Relaxed structures from a DFT study of a free-standing (101) film of 8 cation layers cut from polar orthorhombic (Pca21) HfO2; polar axis c, with 1 NH3 taken up on each face per 36 Å² cell

They can include metastable forms, forms that only their symmetry keeps from distorting, and reference structures, such as a clean host or a free molecule. Many lattices were held, and may come from another functional. Learned potentials proposed many of the starting structures, and made any amorphous part.

A film (6 H, 16 Hf, 2 N and 32 O atoms), relaxed in r2SCAN+rVV10:
56
Lattice="5.0147 0 0 0 7.2581 0 0 0 31.9" pbc="T T F"
H 0.811 1.251 6.992
H 4.794 0.002 7.228
N 0.411 0.643 7.697
H 4.624 2.238 8.479
O 4.544 2.997 9.104
O 2.411 5.639 9.358
Hf 1.3 0.127 9.526
O 2.126 2.113 9.521
Hf 1.166 4.046 9.786
O 0.004 5.809 9.83
Hf 3.591 2.145 10.994
O 0.194 0.942 11.057
O 2.632 0.189 11.225
O 2.496 3.955 11.292
Hf 3.653 5.653 11.292
O 4.992 3.815 11.541
Hf 1.312 0.332 12.945
O 2.695 2.081 12.882
O 4.711 6.352 12.889
O 2.304 5.604 13.093
Hf 1.358 3.704 13.211
O 0.265 1.979 13.655
O 2.346 0.272 14.706
O 0.247 4.487 14.733
Hf 3.651 5.727 14.76
O 2.648 3.677 14.905
Hf 3.696 1.84 14.993
O 4.758 0.063 15.482
O 2.615 5.674 16.511
O 4.758 2.562 16.576
Hf 1.324 3.843 16.616
O 2.361 1.782 16.732
Hf 1.293 7.248 16.855
O 0.247 5.448 17.354
O 2.484 3.777 18.25
Hf 3.662 1.954 18.42
O 0.282 0.69 18.482
O 2.702 7.195 18.602
Hf 3.726 5.349 18.711
O 4.806 3.518 19.127
O 2.572 1.995 20.192
Hf 1.393 0.043 20.314
O 2.232 5.268 20.323
O 4.749 5.984 20.411
Hf 1.166 3.479 20.648
O 0.245 1.491 21.14
O 2.672 0.071 21.942
O 4.771 3.774 22
Hf 3.533 5.365 22.085
Hf 3.613 1.971 22.236
O 2.361 3.608 22.362
N 4.448 6.007 23.778
O 3.996 1.692 24.124
H 4.341 6.901 24.248
H 0.129 5.452 24.263
H 3.984 2.239 24.908

A film (6 H, 16 Hf, 2 N and 32 O atoms), relaxed in r2SCAN+rVV10:
56
Lattice="5.0147 0 0 0 7.2581 0 0 0 31.8" pbc="T T F"
H 0.809 1.246 6.98
H 4.793 7.255 7.221
N 0.412 0.638 7.687
H 4.628 2.235 8.469
O 4.55 2.994 9.093
O 2.416 5.635 9.342
Hf 1.306 0.123 9.513
O 2.132 2.109 9.508
Hf 1.173 4.043 9.773
O 0.01 5.804 9.818
O 0.2 0.937 11.045
Hf 3.598 2.141 10.982
O 2.637 0.184 11.214
O 2.502 3.954 11.279
Hf 3.66 5.65 11.28
O 4.998 3.81 11.53
Hf 1.319 0.328 12.934
O 2.699 2.079 12.867
O 4.718 6.345 12.877
O 2.31 5.599 13.085
Hf 1.363 3.699 13.2
O 0.27 1.972 13.645
O 2.357 0.275 14.693
O 0.251 4.477 14.725
Hf 3.657 5.722 14.747
O 2.655 3.667 14.896
Hf 3.707 1.836 14.988
O 4.768 0.053 15.469
O 2.612 5.673 16.486
O 4.775 2.547 16.574
Hf 1.337 3.84 16.608
O 2.373 1.772 16.733
Hf 1.298 7.24 16.84
O 0.251 5.436 17.35
O 2.513 3.785 18.229
Hf 3.671 1.947 18.418
O 0.276 0.657 18.471
O 2.707 7.178 18.597
Hf 3.748 5.348 18.724
O 4.818 3.515 19.126
O 2.552 1.985 20.164
Hf 1.402 0.043 20.298
O 2.242 5.248 20.331
O 4.761 5.967 20.456
Hf 1.153 3.459 20.656
O 0.228 1.49 21.087
O 2.673 0.057 21.938
O 4.776 3.765 22.036
Hf 3.498 5.331 22.102
Hf 3.625 1.954 22.25
O 2.358 3.601 22.362
O 4.052 5.836 23.926
N 4.168 1.539 24.133
H 4.118 0.582 24.476
H 4.584 5.292 24.51
H 4.615 2.13 24.82

A film (6 H, 16 Hf, 2 N and 32 O atoms), relaxed in r2SCAN+rVV10:
56
Lattice="5.0147 0 0 0 7.2581 0 0 0 31.9" pbc="T T F"
H 0.812 1.252 7.021
H 4.795 0.003 7.259
N 0.413 0.644 7.727
H 4.628 2.24 8.508
O 4.548 2.998 9.133
O 2.415 5.64 9.387
O 2.13 2.114 9.549
Hf 1.304 0.128 9.554
Hf 1.171 4.047 9.815
O 0.008 5.809 9.857
Hf 3.596 2.146 11.022
O 0.199 0.943 11.086
O 2.637 0.19 11.253
O 2.501 3.956 11.32
Hf 3.658 5.654 11.32
O 4.997 3.816 11.57
O 2.7 2.082 12.909
O 4.716 6.352 12.917
Hf 1.318 0.333 12.974
O 2.309 5.604 13.123
Hf 1.363 3.704 13.24
O 0.271 1.979 13.685
O 2.353 0.274 14.735
O 0.254 4.487 14.763
Hf 3.657 5.727 14.788
O 2.655 3.676 14.934
Hf 3.703 1.84 15.023
O 4.765 0.062 15.509
O 2.621 5.676 16.536
O 4.767 2.559 16.607
Hf 1.332 3.843 16.646
O 2.369 1.781 16.764
Hf 1.3 7.246 16.881
O 0.256 5.445 17.386
O 2.501 3.782 18.272
O 0.281 0.676 18.506
Hf 3.671 1.954 18.451
O 2.71 7.192 18.633
Hf 3.737 5.348 18.747
O 4.818 3.517 19.156
O 2.563 1.999 20.215
Hf 1.398 0.039 20.336
O 2.255 5.267 20.36
O 4.765 5.963 20.464
Hf 1.167 3.489 20.69
O 0.237 1.486 21.147
O 2.644 0.075 21.968
O 4.767 3.743 22.043
Hf 3.544 5.369 22.133
Hf 3.613 1.971 22.24
O 2.359 3.619 22.397
O 4.493 6.06 23.667
H 4.513 6.984 23.996
N 4.028 1.555 24.214
H 4.676 2.145 24.727
H 3.351 1.197 24.879

A film (6 H, 16 Hf, 2 N and 32 O atoms), relaxed in r2SCAN+rVV10:
56
Lattice="5.0147 0 0 0 7.2581 0 0 0 31.8" pbc="T T F"
H 0.806 1.257 6.986
H 4.791 0.007 7.226
N 0.409 0.649 7.692
H 4.627 2.245 8.472
O 4.548 3.005 9.095
O 2.415 5.646 9.348
Hf 1.305 0.134 9.518
O 2.13 2.119 9.512
Hf 1.172 4.052 9.777
O 0.009 5.814 9.822
O 0.199 0.947 11.05
Hf 3.597 2.151 10.986
O 2.637 0.194 11.218
O 2.501 3.963 11.283
Hf 3.659 5.659 11.283
O 4.998 3.819 11.533
Hf 1.319 0.338 12.939
O 2.7 2.089 12.871
O 4.72 6.354 12.88
O 2.311 5.608 13.089
Hf 1.364 3.709 13.204
O 0.27 1.983 13.647
O 2.358 0.285 14.697
O 0.253 4.486 14.729
Hf 3.659 5.731 14.75
O 2.656 3.677 14.9
Hf 3.709 1.846 14.991
O 4.771 0.063 15.469
O 2.614 5.683 16.489
O 4.779 2.554 16.575
Hf 1.339 3.849 16.612
O 2.377 1.781 16.737
Hf 1.301 7.251 16.841
O 0.253 5.447 17.35
O 2.519 3.795 18.23
Hf 3.676 1.957 18.42
O 0.278 0.665 18.473
O 2.71 7.187 18.599
Hf 3.752 5.359 18.726
O 4.825 3.524 19.125
O 2.556 1.994 20.165
Hf 1.405 0.052 20.299
O 2.246 5.256 20.332
O 4.764 5.976 20.458
Hf 1.157 3.468 20.658
O 0.23 1.5 21.085
O 2.676 0.066 21.939
O 4.779 3.774 22.038
Hf 3.501 5.339 22.103
Hf 3.63 1.962 22.251
O 2.361 3.609 22.365
O 4.06 5.846 23.924
N 4.183 1.547 24.13
H 4.135 0.59 24.473
H 4.594 5.301 24.506
H 4.633 2.139 24.814

A film (6 H, 16 Hf, 2 N and 32 O atoms), relaxed in r2SCAN+rVV10:
56
Lattice="5.0147 0 0 0 7.2581 0 0 0 32.3" pbc="T T F"
H 2.22 3.977 6.987
H 1.707 0.8 7.088
H 1.548 5.473 7.277
N 1.671 4.527 7.633
O 1.332 0.222 7.755
O 4.891 2.452 9.389
Hf 1.157 4.086 9.514
Hf 1 0.717 9.631
O 2.296 2.258 9.646
O 0.229 5.958 9.872
O 2.809 4.522 10.631
Hf 3.659 2.559 11.061
O 2.342 0.073 11.227
O 4.821 0.815 11.439
Hf 3.954 5.975 11.486
O 0.055 3.988 11.692
O 2.335 2.482 12.603
Hf 1.351 0.616 12.986
O 2.72 5.381 13.215
O 0.169 6.147 13.218
Hf 1.184 4.009 13.427
O 0.171 2.092 13.814
O 2.738 0.499 14.459
Hf 3.717 5.879 14.935
O 0.039 4.331 15.148
O 2.486 3.531 15.158
Hf 3.871 2.01 15.338
O 4.901 0.105 15.752
O 2.406 5.819 16.471
Hf 1.362 3.914 16.86
O 2.538 1.601 17.042
O 4.979 2.411 17.04
Hf 1.213 0.049 17.273
O 0.233 5.429 17.743
O 2.66 3.815 18.396
Hf 3.688 1.914 18.774
O 0.239 0.582 18.99
O 2.694 7.061 18.986
Hf 3.84 5.3 19.198
O 4.839 3.439 19.596
O 2.588 1.944 20.544
O 2.303 5.126 20.741
Hf 1.442 7.205 20.724
O 4.84 5.862 20.927
Hf 1.166 3.383 21.131
O 0.316 1.395 21.62
O 2.73 7.23 22.332
O 4.797 3.667 22.509
Hf 3.551 5.246 22.552
Hf 3.645 1.861 22.665
O 2.387 3.491 22.816
N 4.357 5.884 24.297
O 3.979 1.561 24.557
H 4.234 6.786 24.747
H 0.006 5.331 24.827
H 3.947 2.146 25.313
